Relaxed structures from a DFT study of the reaction O-H* + Ga(NMe2)3 → O-Ga(NMe2)2* + HNMe2 (first ligand exchange) on hydroxylated wurtzite ZnO(0001), with 5.6 bridging OH per nm²

They can include metastable forms and reference structures, such as a clean host or a free molecule. Learned potentials proposed many of the starting structures, and made any amorphous part.

A slab (C6GaH30N3O54Zn48), relaxed in r2SCAN+rVV10 with the first 54 atoms held:
142
Lattice="11.174 0 0 -5.587 9.677 0 0 0 30" pbc="T T F"
H 0.863 1.576 6
H 6.45 1.576 6
H 0.863 4.802 6
H 6.45 4.801 6
H 0.863 8.027 6
H 6.45 8.027 6
O 0.86 1.577 6.964
O 6.447 1.577 6.964
O 3.672 3.197 6.997
O 9.259 3.197 6.997
O 0.86 4.803 6.964
O 6.447 4.803 6.964
O -1.915 6.423 6.997
O 3.672 6.423 6.997
O 0.86 8.028 6.964
O 6.447 8.029 6.964
O -1.915 9.648 6.997
O 3.672 9.649 6.997
Zn 4.475 1.585 7.592
Zn 10.062 1.585 7.592
Zn 1.898 3.19 7.625
Zn 7.486 3.19 7.625
Zn -1.112 4.81 7.592
Zn 4.475 4.81 7.592
Zn -3.689 6.416 7.625
Zn 1.899 6.416 7.625
Zn -1.112 8.036 7.592
Zn 4.475 8.036 7.592
Zn -3.689 9.642 7.625
Zn 1.898 9.642 7.625
O 4.606 1.587 9.586
O 10.193 1.587 9.586
O 1.751 3.179 9.559
O 7.339 3.179 9.559
O -0.981 4.812 9.586
O 4.606 4.812 9.586
O 1.752 6.405 9.559
O 7.339 6.405 9.559
O -0.981 8.038 9.586
O 4.606 8.038 9.586
O -3.836 9.63 9.559
O 1.751 9.63 9.559
Zn 3.638 3.2 10.166
Zn 9.225 3.2 10.166
Zn -1.949 6.425 10.166
Zn 3.638 6.425 10.166
Zn -1.949 9.651 10.166
Zn 3.638 9.651 10.166
Zn 0.864 1.565 10.272
Zn 6.451 1.565 10.272
Zn 0.864 4.791 10.272
Zn 6.451 4.79 10.272
Zn 0.864 8.016 10.272
Zn 6.451 8.016 10.272
O 3.637 3.147 12.131
O 9.198 3.234 12.125
O 3.579 6.399 12.139
O -1.981 6.469 12.137
O -1.986 9.609 12.136
O 3.58 9.652 12.134
O 0.86 1.578 12.197
O 0.891 4.778 12.242
O 6.468 4.819 12.215
O 6.424 8.008 12.202
O 6.473 1.594 12.251
O 0.888 8.027 12.258
Zn 4.558 1.522 12.749
Zn 10.133 1.597 12.686
Zn 4.562 4.789 12.691
Zn -1.034 4.854 12.704
Zn 4.533 8.028 12.706
Zn -1.013 8.04 12.831
Zn 1.822 3.141 12.883
Zn 7.395 3.23 12.907
Zn 1.779 6.401 12.947
Zn 7.375 6.434 12.924
Zn -3.829 9.624 12.863
Zn 1.783 9.651 12.953
O 10.073 1.645 14.606
O 4.535 4.735 14.622
O -1.029 4.952 14.642
O 4.439 8.019 14.639
O 4.558 1.406 14.701
O -0.944 8.062 14.787
O -3.942 9.628 14.788
O 1.895 3.059 14.871
O 7.442 3.311 14.906
O 7.355 6.464 14.886
O 7.376 0.05 14.988
O 1.777 6.311 14.988
Zn 9.321 0.014 15.322
Zn 3.78 3.09 15.337
Zn 0.771 4.609 15.329
Zn 3.722 6.355 15.319
Zn 6.368 1.72 15.394
Zn -1.834 3.294 15.357
Zn -1.938 6.474 15.436
Zn -2.07 9.578 15.421
Zn 0.664 1.553 15.53
Zn 6.245 8.035 15.536
Zn 6.294 4.867 15.552
Zn 0.846 8.019 15.572
O -0.247 3.253 16.598
O 10.909 0.009 16.694
O 5.37 3.081 16.67
O 5.312 6.376 16.674
H 2.276 5.125 17.323
O -2.499 9.154 17.26
H -0.144 3.799 17.421
O -1.686 6.688 17.391
H -2.099 7.605 17.469
H -3.396 9.431 17.47
H 10.752 0.113 17.637
H 6.722 0.51 17.624
H 5.263 2.94 17.615
H 5.255 6.347 17.633
H 2.872 7.043 17.646
N 1.014 8.07 17.606
H 3.003 8.805 17.636
H -0.519 9.528 17.848
C 2.416 7.958 18.021
H 2.112 3.565 18.132
C 0.536 9.384 18.084
C 1.978 4.65 18.265
Ga -0.168 6.7 18.488
N 0.597 4.951 18.587
H 2.697 4.972 19.038
H 2.52 7.967 19.116
H 0.657 9.475 19.171
H 0.267 3.125 19.59
H -2.564 7.983 19.673
C 0.199 4.206 19.78
H -0.827 4.449 20.053
N -0.673 7.254 20.191
C -1.811 8.097 20.454
H -1.556 9.172 20.507
H 0.835 4.424 20.652
H 1.188 6.717 20.995
C 0.332 7.362 21.217
H 0.721 8.391 21.344
H -2.275 7.835 21.417
H -0.06 7.057 22.2

A slab (C6GaH30N3O54Zn48), relaxed in r2SCAN+rVV10 with the first 54 atoms held:
142
Lattice="11.174 0 0 -5.587 9.677 0 0 0 30" pbc="T T F"
H 0.863 1.576 6
H 6.45 1.576 6
H 0.863 4.802 6
H 6.45 4.801 6
H 0.863 8.027 6
H 6.45 8.027 6
O 0.86 1.577 6.964
O 6.447 1.577 6.964
O 3.672 3.197 6.997
O 9.259 3.197 6.997
O 0.86 4.803 6.964
O 6.447 4.803 6.964
O -1.915 6.423 6.997
O 3.672 6.423 6.997
O 0.86 8.028 6.964
O 6.447 8.029 6.964
O -1.915 9.648 6.997
O 3.672 9.649 6.997
Zn 4.475 1.585 7.592
Zn 10.062 1.585 7.592
Zn 1.898 3.19 7.625
Zn 7.486 3.19 7.625
Zn -1.112 4.81 7.592
Zn 4.475 4.81 7.592
Zn -3.689 6.416 7.625
Zn 1.899 6.416 7.625
Zn -1.112 8.036 7.592
Zn 4.475 8.036 7.592
Zn -3.689 9.642 7.625
Zn 1.898 9.642 7.625
O 4.606 1.587 9.586
O 10.193 1.587 9.586
O 1.751 3.179 9.559
O 7.339 3.179 9.559
O -0.981 4.812 9.586
O 4.606 4.812 9.586
O 1.752 6.405 9.559
O 7.339 6.405 9.559
O -0.981 8.038 9.586
O 4.606 8.038 9.586
O -3.836 9.63 9.559
O 1.751 9.63 9.559
Zn 3.638 3.2 10.166
Zn 9.225 3.2 10.166
Zn -1.949 6.425 10.166
Zn 3.638 6.425 10.166
Zn -1.949 9.651 10.166
Zn 3.638 9.651 10.166
Zn 0.864 1.565 10.272
Zn 6.451 1.565 10.272
Zn 0.864 4.791 10.272
Zn 6.451 4.79 10.272
Zn 0.864 8.016 10.272
Zn 6.451 8.016 10.272
O 3.629 3.152 12.129
O 9.21 3.234 12.129
O 3.581 6.399 12.137
O -1.984 6.469 12.137
O -1.985 9.618 12.132
O 3.577 9.661 12.137
O 0.862 1.569 12.2
O 6.484 1.595 12.25
O 0.888 4.77 12.242
O 6.466 4.807 12.212
O 6.418 8.018 12.197
O 0.886 8.022 12.259
Zn 4.565 1.532 12.731
Zn 10.14 1.597 12.708
Zn 4.561 4.788 12.691
Zn -1.033 4.859 12.717
Zn 4.529 8.033 12.706
Zn -1.02 8.048 12.821
Zn 1.816 3.134 12.894
Zn 7.408 3.23 12.912
Zn 1.779 6.39 12.938
Zn 7.359 6.436 12.9
Zn -3.823 9.62 12.878
Zn 1.782 9.645 12.954
O 10.1 1.646 14.633
O 4.534 4.733 14.623
O 4.42 8.028 14.634
O 4.593 1.439 14.679
O -1.026 4.982 14.656
O -0.969 8.088 14.778
O -3.902 9.6 14.803
O 1.893 3.04 14.881
O 7.476 3.313 14.914
O 7.306 6.465 14.851
O 7.359 0.025 15
O 1.777 6.297 14.973
Zn 9.3 0.021 15.336
Zn 3.78 3.091 15.337
Zn 3.726 6.358 15.313
Zn 6.396 1.729 15.382
Zn -1.788 3.305 15.371
Zn 0.785 4.61 15.363
Zn -1.99 6.499 15.385
Zn -2.035 9.642 15.445
Zn 6.297 4.865 15.545
Zn 0.816 7.982 15.544
Zn 6.226 8.047 15.548
Zn 0.699 1.511 15.572
O -0.195 3.328 16.636
O 5.388 3.074 16.671
O 5.312 6.377 16.674
O 5.273 9.663 16.674
O -1.996 6.906 17.316
H -2.316 7.871 17.343
O -2.559 9.443 17.285
H -0.219 3.895 17.464
H 3.079 7.884 17.47
H 10.869 0.04 17.634
H 7.397 0.16 17.616
H 5.305 2.987 17.625
H 2.315 6.285 17.599
H 5.254 6.373 17.633
N 0.956 7.9 17.611
H 5.625 0.123 17.754
C 2.263 7.319 17.946
H 3.569 0.074 18.018
C 0.96 9.304 18.065
Ga -0.547 6.901 18.484
H -2.337 4.807 18.771
N -0.239 5.022 18.778
H 2.458 7.328 19.028
H 1.832 4.935 19.186
H 1.036 9.391 19.153
H -1.449 3.392 19.372
C -1.476 4.49 19.363
H -3.115 7.928 19.482
C 0.885 4.599 19.607
H 0.922 3.502 19.658
N -1.075 7.919 19.974
H -1.632 4.824 20.401
C -2.47 7.943 20.362
H 0.822 4.968 20.643
H 0.838 7.851 20.849
H -2.7 8.86 20.926
H -2.756 7.094 21.01
C -0.217 7.906 21.136
H -0.344 8.82 21.737
H -0.412 7.055 21.815

A slab (C6GaH30N3O54Zn48), relaxed in r2SCAN+rVV10 with the first 54 atoms held:
142
Lattice="11.174 0 0 -5.587 9.677 0 0 0 30" pbc="T T F"
H 0.863 1.576 6
H 6.45 1.576 6
H 0.863 4.802 6
H 6.45 4.801 6
H 0.863 8.027 6
H 6.45 8.027 6
O 0.86 1.577 6.964
O 6.447 1.577 6.964
O 3.672 3.197 6.997
O 9.259 3.197 6.997
O 0.86 4.803 6.964
O 6.447 4.803 6.964
O -1.915 6.423 6.997
O 3.672 6.423 6.997
O 0.86 8.028 6.964
O 6.447 8.029 6.964
O -1.915 9.648 6.997
O 3.672 9.649 6.997
Zn 4.475 1.585 7.592
Zn 10.062 1.585 7.592
Zn 1.898 3.19 7.625
Zn 7.486 3.19 7.625
Zn -1.112 4.81 7.592
Zn 4.475 4.81 7.592
Zn -3.689 6.416 7.625
Zn 1.899 6.416 7.625
Zn -1.112 8.036 7.592
Zn 4.475 8.036 7.592
Zn -3.689 9.642 7.625
Zn 1.898 9.642 7.625
O 4.606 1.587 9.586
O 10.193 1.587 9.586
O 1.751 3.179 9.559
O 7.339 3.179 9.559
O -0.981 4.812 9.586
O 4.606 4.812 9.586
O 1.752 6.405 9.559
O 7.339 6.405 9.559
O -0.981 8.038 9.586
O 4.606 8.038 9.586
O -3.836 9.63 9.559
O 1.751 9.63 9.559
Zn 3.638 3.2 10.166
Zn 9.225 3.2 10.166
Zn -1.949 6.425 10.166
Zn 3.638 6.425 10.166
Zn -1.949 9.651 10.166
Zn 3.638 9.651 10.166
Zn 0.864 1.565 10.272
Zn 6.451 1.565 10.272
Zn 0.864 4.791 10.272
Zn 6.451 4.79 10.272
Zn 0.864 8.016 10.272
Zn 6.451 8.016 10.272
O 3.585 3.198 12.118
O 9.17 3.212 12.131
O 3.567 6.431 12.134
O -1.998 6.457 12.127
O -1.958 9.609 12.133
O 3.582 9.671 12.138
O 0.883 1.544 12.236
O 6.493 1.575 12.224
O 0.886 4.786 12.241
O 6.457 4.78 12.219
O 0.898 8.035 12.236
O 6.439 8.01 12.214
Zn 4.575 1.581 12.643
Zn 10.132 1.603 12.697
Zn -1.045 4.834 12.667
Zn 4.548 4.819 12.681
Zn 4.532 8.047 12.694
Zn -0.989 8.014 12.79
Zn 1.792 3.159 12.909
Zn 7.357 6.398 12.908
Zn -3.773 9.588 12.887
Zn 7.364 3.186 12.973
Zn 1.764 6.424 12.973
Zn 1.78 9.645 12.991
O 4.531 1.625 14.548
O 10.152 1.68 14.642
O 4.487 4.842 14.606
O -1.06 4.903 14.59
O 4.488 8.089 14.63
O -0.932 7.984 14.736
O 7.326 6.399 14.873
O -3.725 9.525 14.881
O 7.407 0.023 14.993
O 1.788 3.084 14.96
O 7.385 3.216 14.972
O 1.744 6.363 14.981
Zn 9.31 0.056 15.34
Zn 3.722 3.203 15.306
Zn -1.881 3.289 15.347
Zn -1.967 6.468 15.348
Zn 3.681 6.456 15.304
Zn -1.815 9.658 15.296
Zn 0.775 1.423 15.378
Zn 0.718 4.707 15.356
Zn 6.261 7.991 15.528
Zn 6.233 1.635 15.602
Zn 6.241 4.83 15.573
Zn 0.775 8.133 15.784
O 10.941 0.1 16.665
O 5.192 0.189 16.671
O 5.253 3.284 16.687
O 5.32 6.488 16.678
O -0.535 3.779 16.825
H -1.234 5.295 17.321
O -1.54 6.235 17.298
H -0.293 3.193 17.548
H 1.513 5.507 17.547
H 10.911 0.106 17.626
H 5.141 3.221 17.639
H 2.965 6.53 17.552
H 5.268 6.502 17.638
H -3.11 8.246 17.632
H -0.719 9.631 17.58
N 1.13 7.577 17.793
C 1.969 6.392 17.998
H 2.815 8.848 18.004
H 2.435 0.279 18.107
H 1.256 9.618 18.344
C 1.823 8.696 18.457
C -2.918 8.936 18.46
Ga -0.631 7.195 18.642
N -1.542 8.835 18.895
H 2.116 6.192 19.067
H 0.581 4.519 19.318
H -3.64 8.698 19.261
H 1.98 8.493 19.525
H 4.231 1.081 19.743
H -1.054 4.147 19.89
C 4.308 0.019 20.029
C -0.144 4.742 20.101
N -0.407 6.161 20.194
H -0.273 9.531 20.419
H -1.987 9.542 20.859
H 0.266 4.363 21.048
H -2.31 5.862 21.125
C -1.355 6.404 21.263
H -1.586 7.464 21.353
H -0.942 6.072 22.227

A slab (C6GaH30N3O54Zn48), relaxed in r2SCAN+rVV10 with the first 54 atoms held:
142
Lattice="11.174 0 0 -5.587 9.677 0 0 0 30" pbc="T T F"
H 0.863 1.576 6
H 6.45 1.576 6
H 0.863 4.802 6
H 6.45 4.802 6
H 0.863 8.027 6
H 6.45 8.027 6
O 0.86 1.577 6.964
O 6.447 1.577 6.964
O 3.672 3.197 6.997
O 9.259 3.197 6.997
O 0.86 4.803 6.964
O 6.447 4.803 6.964
O -1.915 6.423 6.997
O 3.672 6.423 6.997
O 0.86 8.028 6.964
O 6.447 8.029 6.964
O -1.915 9.648 6.997
O 3.672 9.648 6.997
Zn 4.475 1.585 7.592
Zn 10.062 1.585 7.592
Zn 1.898 3.19 7.626
Zn 7.486 3.19 7.626
Zn -1.112 4.81 7.592
Zn 4.475 4.81 7.592
Zn -3.688 6.416 7.626
Zn 1.898 6.416 7.626
Zn -1.112 8.036 7.592
Zn 4.475 8.036 7.592
Zn -3.688 9.642 7.626
Zn 1.898 9.642 7.626
O 4.606 1.587 9.586
O 10.193 1.587 9.586
O 1.752 3.179 9.559
O 7.339 3.179 9.559
O -0.981 4.812 9.586
O 4.606 4.812 9.586
O 1.752 6.405 9.559
O 7.339 6.405 9.559
O -0.981 8.038 9.586
O 4.606 8.038 9.586
O -3.836 9.63 9.559
O 1.752 9.63 9.559
Zn 3.638 3.2 10.166
Zn 9.225 3.2 10.166
Zn -1.949 6.425 10.166
Zn 3.638 6.425 10.166
Zn -1.949 9.651 10.166
Zn 3.638 9.651 10.166
Zn 0.864 1.565 10.272
Zn 6.451 1.565 10.272
Zn 0.864 4.791 10.272
Zn 6.451 4.79 10.272
Zn 0.864 8.016 10.272
Zn 6.451 8.016 10.272
O 3.638 3.148 12.13
O 9.199 3.235 12.125
O 3.579 6.398 12.138
O -1.98 6.469 12.136
O -1.987 9.609 12.135
O 3.58 9.652 12.134
O 0.861 1.577 12.197
O 6.475 1.595 12.249
O 0.89 4.777 12.242
O 6.469 4.819 12.215
O 6.424 8.009 12.202
O 0.888 8.026 12.258
Zn 4.56 1.523 12.745
Zn 10.134 1.597 12.685
Zn 4.563 4.79 12.692
Zn -1.034 4.855 12.706
Zn 4.533 8.027 12.705
Zn -1.014 8.04 12.83
Zn 1.823 3.141 12.883
Zn 7.395 3.23 12.907
Zn 1.779 6.4 12.946
Zn 7.376 6.435 12.923
Zn -3.829 9.624 12.865
Zn 1.784 9.651 12.952
O 10.074 1.644 14.604
O 4.536 4.734 14.623
O -1.031 4.956 14.644
O 4.436 8.018 14.638
O 4.562 1.408 14.695
O -0.946 8.064 14.786
O -3.941 9.627 14.791
O 1.897 3.058 14.87
O 7.443 3.312 14.907
O 7.353 6.466 14.885
O 7.375 0.05 14.986
O 1.777 6.308 14.988
Zn 9.32 0.014 15.32
Zn 3.781 3.088 15.338
Zn 0.77 4.607 15.327
Zn 3.722 6.354 15.319
Zn 6.37 1.72 15.394
Zn -1.832 3.295 15.357
Zn -1.941 6.478 15.44
Zn -2.066 9.584 15.421
Zn 0.664 1.554 15.532
Zn 6.241 8.035 15.534
Zn 6.295 4.868 15.552
Zn 0.845 8.017 15.568
O -0.245 3.254 16.595
O 10.907 0.008 16.693
O 5.37 3.075 16.671
O 5.313 6.375 16.673
O -2.481 9.197 17.27
H -0.147 3.812 17.415
H 2.266 5.068 17.395
O -1.707 6.715 17.396
H -2.105 7.639 17.468
H -3.386 9.46 17.467
H 10.749 0.109 17.637
H 6.764 0.495 17.621
H 5.261 2.929 17.615
H 5.257 6.348 17.632
H 2.852 6.994 17.629
N 1.016 8.058 17.601
H 3.021 8.752 17.621
H -0.489 9.545 17.852
C 2.418 7.917 18.008
C 0.565 9.38 18.083
H 2.054 3.531 18.235
C 1.925 4.62 18.336
Ga -0.187 6.71 18.489
N 0.531 4.939 18.59
H 2.612 4.956 19.131
H 2.527 7.922 19.102
H 0.692 9.467 19.17
H 0.159 3.126 19.599
H -2.538 8.065 19.687
C 0.07 4.208 19.77
H -0.974 4.442 19.977
N -0.664 7.285 20.193
C -1.777 8.159 20.463
H -1.492 9.227 20.511
H 0.647 4.445 20.676
H 1.184 6.692 20.988
C 0.35 7.365 21.212
H 0.772 8.382 21.335
H -2.242 7.911 21.43
H -0.046 7.075 22.199

A slab (H12O54Zn48), relaxed in r2SCAN+rVV10 with the first 54 atoms held:
114
Lattice="11.174 0 0 -5.587 9.677 0 0 0 30" pbc="T T F"
H 0.863 1.576 6
H 6.45 1.576 6
H 0.863 4.802 6
H 6.45 4.802 6
H 0.863 8.027 6
H 6.45 8.027 6
O 0.86 1.577 6.964
O 6.447 1.577 6.964
O 3.672 3.197 6.997
O 9.259 3.197 6.997
O 0.86 4.803 6.964
O 6.447 4.803 6.964
O -1.915 6.423 6.997
O 3.672 6.423 6.997
O 0.86 8.028 6.964
O 6.447 8.029 6.964
O -1.915 9.648 6.997
O 3.672 9.648 6.997
Zn 4.475 1.585 7.592
Zn 10.062 1.585 7.592
Zn 1.898 3.19 7.626
Zn 7.486 3.19 7.626
Zn -1.112 4.81 7.592
Zn 4.475 4.81 7.592
Zn -3.688 6.416 7.626
Zn 1.898 6.416 7.626
Zn -1.112 8.036 7.592
Zn 4.475 8.036 7.592
Zn -3.688 9.642 7.626
Zn 1.898 9.642 7.626
O 4.606 1.587 9.586
O 10.193 1.587 9.586
O 1.752 3.179 9.559
O 7.339 3.179 9.559
O -0.981 4.812 9.586
O 4.606 4.812 9.586
O 1.752 6.405 9.559
O 7.339 6.405 9.559
O -0.981 8.038 9.586
O 4.606 8.038 9.586
O -3.836 9.63 9.559
O 1.752 9.63 9.559
Zn 3.638 3.2 10.166
Zn 9.225 3.2 10.166
Zn -1.949 6.425 10.166
Zn 3.638 6.425 10.166
Zn -1.949 9.651 10.166
Zn 3.638 9.651 10.166
Zn 0.864 1.565 10.272
Zn 6.451 1.565 10.272
Zn 0.864 4.791 10.272
Zn 6.451 4.79 10.272
Zn 0.864 8.016 10.272
Zn 6.451 8.016 10.272
O 3.609 3.175 12.115
O 9.227 3.209 12.128
O 3.603 6.378 12.137
O -1.995 6.461 12.145
O -2.008 9.66 12.12
O 0.864 1.579 12.196
O 6.502 1.575 12.239
O 0.883 4.796 12.215
O 6.459 4.814 12.232
O 6.436 7.978 12.207
O 3.583 9.652 12.152
O 0.874 8.03 12.266
Zn 4.572 1.579 12.696
Zn -1.022 4.845 12.696
Zn 4.538 8.017 12.695
Zn -1.051 8.075 12.747
Zn 10.159 1.582 12.75
Zn 4.555 4.762 12.765
Zn 1.799 3.167 12.911
Zn 7.412 3.223 12.88
Zn 1.797 6.387 12.911
Zn -3.855 9.62 12.854
Zn 7.372 6.414 12.974
Zn 1.788 9.639 12.974
O 4.65 1.524 14.621
O -1.02 4.941 14.628
O 4.438 7.988 14.622
O 10.167 1.594 14.683
O 4.514 4.66 14.702
O -1.085 8.215 14.705
O -3.951 9.543 14.784
O 1.807 3.168 14.85
O 7.511 3.28 14.862
O 1.803 6.357 14.93
O 7.397 6.412 14.978
O 1.764 9.639 15.082
Zn 3.489 0.103 15.283
Zn -1.763 3.262 15.303
Zn 3.724 6.323 15.317
Zn 6.424 1.723 15.371
Zn -1.865 6.527 15.371
Zn 0.727 7.942 15.426
Zn 3.75 9.655 15.352
Zn 3.687 3.017 15.505
Zn 0.753 4.724 15.46
Zn 6.212 7.998 15.54
Zn 6.295 4.787 15.579
Zn 0.817 1.542 15.693
O 2.804 1.436 16.711
O 5.566 3.087 16.715
O -0.227 3.318 16.698
O 5.279 6.377 16.7
O 5.293 9.596 16.729
O -0.32 6.714 16.755
H -0.36 3.498 17.632
H 2.96 1.339 17.653
H 5.57 3.016 17.673
H 5.156 6.397 17.652
H -0.462 6.925 17.681
H 5.166 9.548 17.68

A slab (C4GaH23N2O54Zn48), relaxed in r2SCAN+rVV10 with the first 54 atoms held:
132
Lattice="11.174 0 0 -5.587 9.677 0 0 0 30" pbc="T T F"
H 0.863 1.576 6
H 6.45 1.576 6
H 0.863 4.802 6
H 6.45 4.801 6
H 0.863 8.027 6
H 6.45 8.027 6
O 0.86 1.577 6.964
O 6.447 1.577 6.964
O 3.672 3.197 6.997
O 9.259 3.197 6.997
O 0.86 4.803 6.964
O 6.447 4.803 6.964
O -1.915 6.423 6.997
O 3.672 6.423 6.997
O 0.86 8.028 6.964
O 6.447 8.029 6.964
O -1.915 9.648 6.997
O 3.672 9.649 6.997
Zn 4.475 1.585 7.592
Zn 10.062 1.585 7.592
Zn 1.898 3.19 7.625
Zn 7.486 3.19 7.625
Zn -1.112 4.81 7.592
Zn 4.475 4.81 7.592
Zn -3.689 6.416 7.625
Zn 1.899 6.416 7.625
Zn -1.112 8.036 7.592
Zn 4.475 8.036 7.592
Zn -3.689 9.642 7.625
Zn 1.898 9.642 7.625
O 4.606 1.587 9.586
O 10.193 1.587 9.586
O 1.751 3.179 9.559
O 7.339 3.179 9.559
O -0.981 4.812 9.586
O 4.606 4.812 9.586
O 1.752 6.405 9.559
O 7.339 6.405 9.559
O -0.981 8.038 9.586
O 4.606 8.038 9.586
O -3.836 9.63 9.559
O 1.751 9.63 9.559
Zn 3.638 3.2 10.166
Zn 9.225 3.2 10.166
Zn -1.949 6.425 10.166
Zn 3.638 6.425 10.166
Zn -1.949 9.651 10.166
Zn 3.638 9.651 10.166
Zn 0.864 1.565 10.272
Zn 6.451 1.565 10.272
Zn 0.864 4.791 10.272
Zn 6.451 4.79 10.272
Zn 0.864 8.016 10.272
Zn 6.451 8.016 10.272
O 3.593 3.167 12.15
O 9.201 3.239 12.122
O -1.976 6.369 12.104
O -1.996 9.622 12.125
O 3.593 9.67 12.136
O 0.897 1.545 12.24
O 6.448 1.576 12.228
O 0.917 4.803 12.245
O 6.406 4.8 12.198
O 3.592 6.446 12.151
O 6.454 8.019 12.234
O 0.9 8.056 12.229
Zn 4.543 1.546 12.736
Zn 10.146 1.614 12.677
Zn 4.517 4.807 12.725
Zn -1.031 7.996 12.662
Zn 4.546 8.062 12.732
Zn 7.37 3.216 12.849
Zn -0.988 4.818 12.792
Zn 1.782 3.169 12.948
Zn 7.389 6.376 12.858
Zn -3.78 9.603 12.946
Zn 1.794 9.669 12.948
Zn 1.778 6.442 12.954
O 10.135 1.707 14.596
O -1.054 7.885 14.554
O 4.509 1.451 14.685
O -0.894 4.812 14.727
O 4.418 4.804 14.667
O 4.525 8.149 14.691
O 7.347 3.272 14.803
O 7.372 6.301 14.804
O 7.39 0.088 14.977
O 1.787 3.078 14.975
O 1.788 6.538 14.976
O -3.775 9.512 14.986
Zn 9.226 3.282 15.319
Zn 9.319 0.117 15.402
Zn 0.727 1.449 15.425
Zn 6.323 1.707 15.425
Zn 3.716 3.112 15.351
Zn 3.711 6.491 15.357
Zn 6.357 7.864 15.377
Zn -1.828 9.467 15.432
Zn 6.237 4.801 15.53
Zn -1.926 6.37 15.466
Zn 0.687 8.148 15.463
Zn 0.878 4.815 15.557
O 5.357 3.128 16.648
O 5.361 6.489 16.652
O 10.649 0.667 16.874
O -0.469 9.045 16.862
O -1.684 3.35 17.27
O -1.605 6.432 17.319
H -0.851 8.269 17.327
H -1.322 2.494 17.55
H 10.95 0.054 17.551
H 5.329 3.021 17.604
N 0.939 4.795 17.57
H 5.37 6.486 17.613
H 1.03 2.693 17.78
H 2.612 3.501 17.835
H 2.697 5.975 17.821
H 1.163 6.885 17.777
C 1.553 3.588 18.128
Ga -0.997 4.946 18.104
C 1.637 5.962 18.122
H 1.514 3.602 19.225
H 1.6 5.954 19.219
H -0.79 2.695 19.976
N -1.082 4.776 19.954
H -1.606 6.788 20.205
C -1.3 3.477 20.546
H 8.808 3.197 20.608
C -1.742 5.824 20.7
H -2.829 5.659 20.811
H -0.902 3.444 21.571
H -1.328 5.9 21.716

A slab (C4GaH23N2O54Zn48), relaxed in r2SCAN+rVV10 with the first 54 atoms held:
132
Lattice="11.174 0 0 -5.587 9.677 0 0 0 30" pbc="T T F"
H 0.863 1.576 6
H 6.45 1.576 6
H 0.863 4.802 6
H 6.45 4.801 6
H 0.863 8.027 6
H 6.45 8.027 6
O 0.86 1.577 6.964
O 6.447 1.577 6.964
O 3.672 3.197 6.997
O 9.259 3.197 6.997
O 0.86 4.803 6.964
O 6.447 4.803 6.964
O -1.915 6.423 6.997
O 3.672 6.423 6.997
O 0.86 8.028 6.964
O 6.447 8.029 6.964
O -1.915 9.648 6.997
O 3.672 9.649 6.997
Zn 4.475 1.585 7.592
Zn 10.062 1.585 7.592
Zn 1.898 3.19 7.625
Zn 7.486 3.19 7.625
Zn -1.112 4.81 7.592
Zn 4.475 4.81 7.592
Zn -3.689 6.416 7.625
Zn 1.899 6.416 7.625
Zn -1.112 8.036 7.592
Zn 4.475 8.036 7.592
Zn -3.689 9.642 7.625
Zn 1.898 9.642 7.625
O 4.606 1.587 9.586
O 10.193 1.587 9.586
O 1.751 3.179 9.559
O 7.339 3.179 9.559
O -0.981 4.812 9.586
O 4.606 4.812 9.586
O 1.752 6.405 9.559
O 7.339 6.405 9.559
O -0.981 8.038 9.586
O 4.606 8.038 9.586
O -3.836 9.63 9.559
O 1.751 9.63 9.559
Zn 3.638 3.2 10.166
Zn 9.225 3.2 10.166
Zn -1.949 6.425 10.166
Zn 3.638 6.425 10.166
Zn -1.949 9.651 10.166
Zn 3.638 9.651 10.166
Zn 0.864 1.565 10.272
Zn 6.451 1.565 10.272
Zn 0.864 4.791 10.272
Zn 6.451 4.79 10.272
Zn 0.864 8.016 10.272
Zn 6.451 8.016 10.272
O 3.584 3.183 12.14
O 9.179 3.239 12.128
O -1.964 6.386 12.117
O 3.59 6.448 12.146
O -1.984 9.608 12.141
O 3.613 9.671 12.125
O 0.903 1.55 12.238
O 6.448 1.576 12.212
O 0.902 4.802 12.248
O 6.416 4.784 12.199
O 0.887 8.049 12.242
O 6.458 8.014 12.228
Zn 4.547 1.565 12.707
Zn 10.147 1.625 12.67
Zn 4.527 4.811 12.717
Zn -1.03 7.989 12.732
Zn 4.551 8.059 12.727
Zn -1.006 4.811 12.801
Zn 7.389 6.366 12.849
Zn 7.396 0.003 12.912
Zn 7.353 3.195 12.9
Zn 1.781 6.431 12.945
Zn -3.786 9.602 12.926
Zn 1.782 3.176 12.951
O 4.49 1.517 14.64
O 10.158 1.722 14.587
O -0.934 4.81 14.736
O 4.429 4.83 14.651
O -1.036 7.899 14.667
O 4.543 8.143 14.68
O 7.365 6.29 14.786
O 7.452 0.084 14.905
O 7.3 3.204 14.855
O 1.78 3.104 14.981
O 1.791 6.524 14.977
O -3.775 9.512 14.976
Zn 3.71 3.158 15.349
Zn 9.189 3.264 15.327
Zn 9.353 0.122 15.371
Zn 0.743 1.461 15.411
Zn 3.72 6.498 15.352
Zn 6.366 7.849 15.378
Zn 0.765 8.184 15.387
Zn -1.837 9.538 15.351
Zn 6.242 4.787 15.542
Zn -1.955 6.356 15.526
Zn 6.264 1.621 15.562
Zn 0.84 4.816 15.557
O 5.291 3.181 16.68
O 5.361 6.5 16.654
O -0.213 9.546 16.662
O 10.682 0.645 16.861
O -1.704 3.172 17.271
O -1.93 6.204 17.383
H 10.986 0.017 17.525
H -1.264 2.326 17.47
H 5.228 3.167 17.639
N 0.813 4.833 17.571
H 5.409 6.491 17.615
H -0.333 9.364 17.599
H 0.795 6.93 17.75
H 1.116 2.755 17.807
H 2.427 6.207 17.825
H 2.605 3.722 17.882
Ga -1.135 4.792 18.116
C 1.372 6.075 18.115
C 1.538 3.703 18.157
H 1.321 6.077 19.212
H 1.472 3.723 19.253
H -0.747 2.529 19.956
N -1.151 4.59 19.971
H -1.798 6.561 20.253
C -1.298 3.272 20.54
H 8.826 2.931 20.594
C -1.872 5.584 20.735
H -2.948 5.352 20.844
H -0.902 3.241 21.566
H -1.463 5.67 21.753
